Relaxed structures from a DFT study of AsH3 adsorbed on bare monoclinic HfO2(-111)

They can include metastable forms and reference structures, such as a clean host or a free molecule. Learned potentials proposed many of the starting structures, and made any amorphous part.

A slab (AsH3Hf36O72), relaxed in r2SCAN+rVV10 with the first 36 atoms held:
112
Lattice="11.8704 0 0 -4.9449 11.0328 0 0 0 26" pbc="T T F"
O 7.925 3.174 5
O 2.319 6.852 5
O -3.286 10.529 5
O 10.59 0.415 5.448
O 4.985 4.093 5.448
O -0.62 7.771 5.448
O 4.385 0.5 5.553
O -1.22 4.177 5.553
O 5.045 7.855 5.553
O 8.164 0.628 5.949
Hf 9.442 2.306 5.904
O 2.559 4.306 5.949
Hf 3.837 5.984 5.904
O -3.046 7.983 5.949
Hf -1.768 9.662 5.904
O 1.771 1.988 6.135
O 8.036 5.665 6.135
O 2.431 9.343 6.135
Hf 3.791 2.556 6.16
Hf -1.815 6.234 6.16
Hf 4.451 9.911 6.16
Hf 6.25 0.095 6.445
Hf 0.579 0.316 6.425
Hf 0.645 3.773 6.445
Hf 6.844 3.994 6.425
Hf 6.91 7.45 6.445
Hf 1.239 7.671 6.425
O 5.826 2.099 6.943
O 0.221 5.776 6.943
O 6.486 9.454 6.943
O -0.571 2.208 7.154
O 5.695 5.886 7.154
O 0.089 9.564 7.154
O 8.513 3.061 7.492
O 2.908 6.738 7.492
O -2.697 10.416 7.492
O 3.736 2.899 8.133
O -1.868 6.571 8.131
O 4.4 10.252 8.129
O 6.635 0.182 8.496
O 1.036 3.858 8.499
O 7.298 7.537 8.495
O 0.227 0.264 8.735
O 6.491 3.943 8.734
O 0.884 7.617 8.734
Hf 5.478 2.03 9.042
Hf -0.116 5.698 9.032
Hf 6.147 9.378 9.032
O 4.211 0.429 9.191
O -1.391 4.109 9.191
O 4.872 7.788 9.184
Hf -0.284 2.243 9.273
Hf 5.977 5.918 9.273
Hf 0.373 9.597 9.27
Hf 8.541 3.54 9.498
Hf 2.934 7.22 9.497
Hf -2.671 10.895 9.5
O 9.647 1.671 9.58
O 4.041 5.352 9.588
O -1.567 9.025 9.579
Hf 8.372 0.078 9.735
Hf -2.838 7.433 9.74
Hf 2.78 3.749 9.759
O 8.025 5.517 10.044
O 2.42 9.198 10.034
O 1.761 1.839 10.05
O 7.226 1.918 10.269
O 1.617 5.594 10.279
O -3.992 9.272 10.278
O -1.092 6.556 10.646
O 5.174 10.232 10.646
O 4.508 2.87 10.657
O -0.256 2.734 11.281
O 6.015 6.436 11.274
O 0.403 10.085 11.279
O 8.837 3.574 11.616
O 3.212 7.266 11.613
O -2.388 10.921 11.616
O 8.032 0.006 11.826
O -3.178 7.361 11.833
O 2.434 3.686 11.857
Hf 1.41 1.786 12.345
Hf 7.606 2.008 12.313
Hf 7.674 5.465 12.332
Hf 1.995 5.698 12.324
Hf 2.068 9.147 12.342
Hf -3.603 9.363 12.329
O 6.48 3.799 12.546
O 0.213 0.118 12.622
Hf -1.148 6.903 12.615
O 0.869 7.479 12.628
Hf 5.122 10.583 12.614
Hf 4.457 3.228 12.676
O 0.085 5.16 12.848
O 5.704 1.477 12.85
Hf -1.189 3.477 12.869
Hf 5.068 7.16 12.861
O 6.361 8.835 12.863
Hf -0.531 10.83 12.867
O 9.467 1.605 13.224
O 3.846 5.33 13.225
O -1.74 8.961 13.228
O 3.259 1.658 13.328
O -2.347 5.365 13.33
O 3.926 9.046 13.326
O 0.325 2.601 13.775
O 6.564 6.243 13.775
O 0.986 9.959 13.774
As 5.242 3.543 15.527
H 6.724 3.533 15.802
H 4.953 4.798 16.299
H 4.882 2.583 16.635

A slab (AsH3Hf36O72), relaxed in r2SCAN+rVV10 with the first 36 atoms held:
112
Lattice="11.8704 0 0 -4.9449 11.0328 0 0 0 26" pbc="T T F"
O 7.925 3.174 5
O 2.319 6.852 5
O -3.286 10.529 5
O 10.59 0.415 5.448
O 4.985 4.093 5.448
O -0.62 7.771 5.448
O 4.385 0.5 5.553
O -1.22 4.177 5.553
O 5.045 7.855 5.553
O 8.164 0.628 5.949
Hf 9.442 2.306 5.904
O 2.559 4.306 5.949
Hf 3.837 5.984 5.904
O -3.046 7.983 5.949
Hf -1.768 9.662 5.904
O 1.771 1.988 6.135
O 8.036 5.665 6.135
O 2.431 9.343 6.135
Hf 3.791 2.556 6.16
Hf -1.815 6.234 6.16
Hf 4.451 9.911 6.16
Hf 6.25 0.095 6.445
Hf 0.579 0.316 6.425
Hf 0.645 3.773 6.445
Hf 6.844 3.994 6.425
Hf 6.91 7.45 6.445
Hf 1.239 7.671 6.425
O 5.826 2.099 6.943
O 0.221 5.776 6.943
O 6.486 9.454 6.943
O -0.571 2.208 7.154
O 5.695 5.886 7.154
O 0.089 9.564 7.154
O 8.513 3.061 7.492
O 2.908 6.738 7.492
O -2.697 10.416 7.492
O 3.734 2.896 8.134
O -1.868 6.568 8.131
O 4.399 10.251 8.129
O 6.634 0.182 8.497
O 1.036 3.858 8.499
O 7.297 7.536 8.495
O 0.227 0.264 8.735
O 6.491 3.942 8.732
O 0.884 7.615 8.735
Hf 5.477 2.03 9.043
Hf -0.115 5.697 9.032
Hf 6.146 9.378 9.031
O 4.212 0.428 9.196
O -1.391 4.108 9.194
O 4.873 7.787 9.191
Hf -0.284 2.243 9.273
Hf 5.977 5.917 9.273
Hf 0.373 9.595 9.27
Hf 8.54 3.539 9.498
Hf 2.933 7.218 9.497
Hf -2.672 10.893 9.5
O 9.646 1.671 9.579
O 4.039 5.352 9.582
O -1.569 9.023 9.574
Hf 8.371 0.078 9.736
Hf -2.838 7.431 9.739
Hf 2.781 3.748 9.761
O 8.024 5.516 10.045
O 2.421 9.197 10.034
O 1.76 1.839 10.054
O 7.225 1.92 10.271
O 1.617 5.591 10.283
O -3.993 9.27 10.277
O -1.091 6.558 10.646
O 5.174 10.236 10.644
O 4.514 2.878 10.656
O -0.26 2.73 11.282
O 6.005 6.413 11.279
O 0.398 10.068 11.28
O 8.829 3.572 11.618
O 3.21 7.263 11.613
O -2.391 10.915 11.613
O 8.03 0.003 11.826
O -3.179 7.359 11.831
O 2.44 3.684 11.863
Hf 1.406 1.783 12.345
Hf 7.605 2.007 12.317
Hf 7.67 5.463 12.34
Hf 1.995 5.696 12.33
Hf 2.067 9.144 12.344
Hf -3.606 9.36 12.327
O 0.212 0.117 12.628
O 6.484 3.792 12.603
Hf -1.148 6.9 12.615
O 0.87 7.474 12.637
Hf 5.12 10.582 12.612
Hf 4.458 3.214 12.681
O 5.694 1.467 12.826
O 0.084 5.157 12.845
O 6.355 8.836 12.848
Hf -1.191 3.475 12.87
Hf 5.066 7.16 12.863
Hf -0.535 10.821 12.865
O 9.466 1.603 13.225
O 3.844 5.337 13.243
O -1.743 8.956 13.229
O 3.254 1.645 13.327
O -2.347 5.364 13.331
O 3.925 9.045 13.327
O 0.324 2.601 13.776
O 6.577 6.27 13.775
O 0.985 9.959 13.775
As 4.926 3.57 15.563
H 5.835 4.699 15.957
H 3.757 3.974 16.42
H 5.473 2.546 16.526

A slab (AsH3Hf36O72), relaxed in r2SCAN+rVV10 with the first 36 atoms held:
112
Lattice="11.8704 0 0 -4.9449 11.0328 0 0 0 26" pbc="T T F"
O 7.925 3.174 5
O 2.319 6.852 5
O -3.286 10.529 5
O 10.59 0.415 5.448
O 4.985 4.093 5.448
O -0.62 7.771 5.448
O 4.385 0.5 5.553
O -1.22 4.177 5.553
O 5.045 7.855 5.553
O 8.164 0.628 5.949
Hf 9.442 2.306 5.904
O 2.559 4.306 5.949
Hf 3.837 5.984 5.904
O -3.046 7.983 5.949
Hf -1.768 9.662 5.904
O 1.771 1.988 6.135
O 8.036 5.665 6.135
O 2.431 9.343 6.135
Hf 3.791 2.556 6.16
Hf -1.815 6.234 6.16
Hf 4.451 9.911 6.16
Hf 6.25 0.095 6.445
Hf 0.579 0.316 6.425
Hf 0.645 3.773 6.445
Hf 6.844 3.994 6.425
Hf 6.91 7.45 6.445
Hf 1.239 7.671 6.425
O 5.826 2.099 6.943
O 0.221 5.776 6.943
O 6.486 9.454 6.943
O -0.571 2.208 7.154
O 5.695 5.886 7.154
O 0.089 9.564 7.154
O 8.513 3.061 7.492
O 2.908 6.738 7.492
O -2.697 10.416 7.492
O 3.733 2.88 8.134
O -1.872 6.569 8.132
O 4.392 10.238 8.127
O 6.631 0.182 8.495
O 1.031 3.853 8.499
O 7.295 7.53 8.497
O 0.226 0.262 8.729
O 6.493 3.939 8.732
O 0.886 7.615 8.732
Hf 5.483 2.019 9.034
Hf -0.121 5.701 9.03
Hf 6.153 9.377 9.036
O 4.213 0.427 9.222
O -1.386 4.107 9.213
O 4.883 7.782 9.232
Hf -0.288 2.234 9.275
Hf 5.979 5.909 9.274
Hf 0.376 9.591 9.272
Hf 8.539 3.54 9.498
Hf 2.934 7.21 9.497
Hf -2.678 10.878 9.509
O 9.634 1.679 9.56
O 4.028 5.341 9.554
O -1.563 9.022 9.575
Hf 8.369 0.082 9.733
Hf 2.765 3.747 9.745
Hf -2.845 7.439 9.751
O 8.031 5.519 10.05
O 2.428 9.189 10.039
O 1.761 1.825 10.054
O 7.219 1.921 10.28
O 1.615 5.591 10.279
O -3.986 9.272 10.278
O 4.526 2.898 10.648
O -1.088 6.568 10.639
O 5.177 10.289 10.613
O -0.277 2.669 11.296
O 5.973 6.284 11.295
O 0.413 10.061 11.281
O 8.812 3.575 11.623
O 3.217 7.237 11.619
O -2.414 10.902 11.649
O 2.42 3.662 11.834
O -3.183 7.351 11.847
O 3.089 11.029 11.828
Hf 7.609 2.005 12.334
Hf 2.003 5.666 12.33
Hf 1.402 1.761 12.361
Hf 7.674 5.451 12.358
Hf 2.071 9.131 12.353
Hf -3.606 9.343 12.395
Hf 4.463 3.212 12.62
Hf -1.129 6.886 12.604
O 6.28 8.79 12.599
Hf 5.112 10.559 12.586
O 0.207 0.082 12.718
O 6.492 3.783 12.714
O 0.892 7.452 12.656
O 5.692 1.464 12.808
O 0.088 5.13 12.813
Hf 5.058 7.138 12.843
Hf -1.195 3.455 12.878
Hf -0.52 10.815 12.859
O 9.463 1.606 13.23
O 3.858 5.26 13.233
O -1.645 8.923 13.177
O 3.268 1.674 13.331
O -2.337 5.357 13.345
O 3.925 9.036 13.348
O 0.327 2.598 13.786
O 6.609 6.342 13.784
O 1.001 9.963 13.777
As -3.845 8.696 15.265
H -3.24 7.376 15.641
H 6.747 8.542 16.045
H -3.11 9.516 16.299

A slab (AsH3Hf36O72), relaxed in r2SCAN+rVV10 with the first 36 atoms held:
112
Lattice="11.8704 0 0 -4.9449 11.0328 0 0 0 26" pbc="T T F"
O 7.925 3.174 5
O 2.319 6.852 5
O -3.286 10.529 5
O 10.59 0.415 5.448
O 4.985 4.093 5.448
O -0.62 7.771 5.448
O 4.385 0.5 5.553
O -1.22 4.177 5.553
O 5.045 7.855 5.553
O 8.164 0.628 5.949
Hf 9.442 2.306 5.904
O 2.559 4.306 5.949
Hf 3.837 5.984 5.904
O -3.046 7.983 5.949
Hf -1.768 9.662 5.904
O 1.771 1.988 6.135
O 8.036 5.665 6.135
O 2.431 9.343 6.135
Hf 3.791 2.556 6.16
Hf -1.815 6.234 6.16
Hf 4.451 9.911 6.16
Hf 6.25 0.095 6.445
Hf 0.579 0.316 6.425
Hf 0.645 3.773 6.445
Hf 6.844 3.994 6.425
Hf 6.91 7.45 6.445
Hf 1.239 7.671 6.425
O 5.826 2.099 6.943
O 0.221 5.776 6.943
O 6.486 9.454 6.943
O -0.571 2.208 7.154
O 5.695 5.886 7.154
O 0.089 9.564 7.154
O 8.513 3.061 7.492
O 2.908 6.738 7.492
O -2.697 10.416 7.492
O 3.732 2.883 8.127
O -1.872 6.558 8.134
O 4.394 10.246 8.132
O 6.635 0.175 8.497
O 1.025 3.86 8.495
O 7.296 7.53 8.499
O 0.226 0.26 8.732
O 6.491 3.94 8.729
O 0.888 7.616 8.731
Hf 5.492 2.022 9.036
Hf -0.122 5.697 9.034
Hf 6.144 9.379 9.03
O 4.223 0.427 9.232
O -1.392 4.105 9.222
O 4.879 7.784 9.213
Hf -0.284 2.236 9.272
Hf 5.978 5.912 9.275
Hf 0.374 9.586 9.274
Hf 8.532 3.523 9.509
Hf 2.933 7.218 9.498
Hf -2.671 10.888 9.497
O 9.648 1.667 9.575
O 4.029 5.357 9.56
O -1.577 9.019 9.554
Hf 2.764 3.759 9.734
Hf -2.84 7.425 9.745
Hf 8.366 0.084 9.751
O 1.768 1.834 10.039
O 2.427 9.197 10.05
O 8.026 5.503 10.054
O 7.224 1.917 10.278
O 1.614 5.599 10.28
O -3.99 9.268 10.279
O 4.517 2.933 10.613
O -1.079 6.576 10.648
O 5.177 10.245 10.639
O -0.247 2.707 11.28
O 5.989 6.347 11.296
O 0.369 9.963 11.295
O 8.797 3.547 11.649
O 3.207 7.252 11.623
O -2.388 10.915 11.619
O 2.429 3.674 11.829
O -3.185 7.339 11.834
O 3.082 11.028 11.847
Hf 2.004 5.683 12.334
Hf -3.602 9.344 12.33
Hf 1.411 1.776 12.353
Hf 7.605 1.988 12.394
Hf 7.667 5.439 12.361
Hf 2.069 9.129 12.357
O 5.62 1.435 12.601
Hf 4.452 3.203 12.587
Hf -1.142 6.89 12.62
Hf 5.137 10.564 12.604
O 0.232 0.096 12.655
O 6.472 3.76 12.718
O 0.887 7.461 12.713
O 0.087 5.142 12.808
O 6.354 8.808 12.813
Hf -0.547 10.816 12.843
Hf -1.179 3.46 12.859
Hf 5.07 7.132 12.878
O 9.566 1.568 13.176
O 3.858 5.284 13.23
O -1.747 8.938 13.233
O 3.264 1.681 13.347
O -2.336 5.352 13.331
O 3.928 9.034 13.344
O 0.341 2.608 13.777
O 6.592 6.276 13.786
O 1.003 10.019 13.784
As 7.376 1.328 15.263
H 7.98 0.001 15.618
H 6.105 1.169 16.054
H 8.125 2.134 16.298
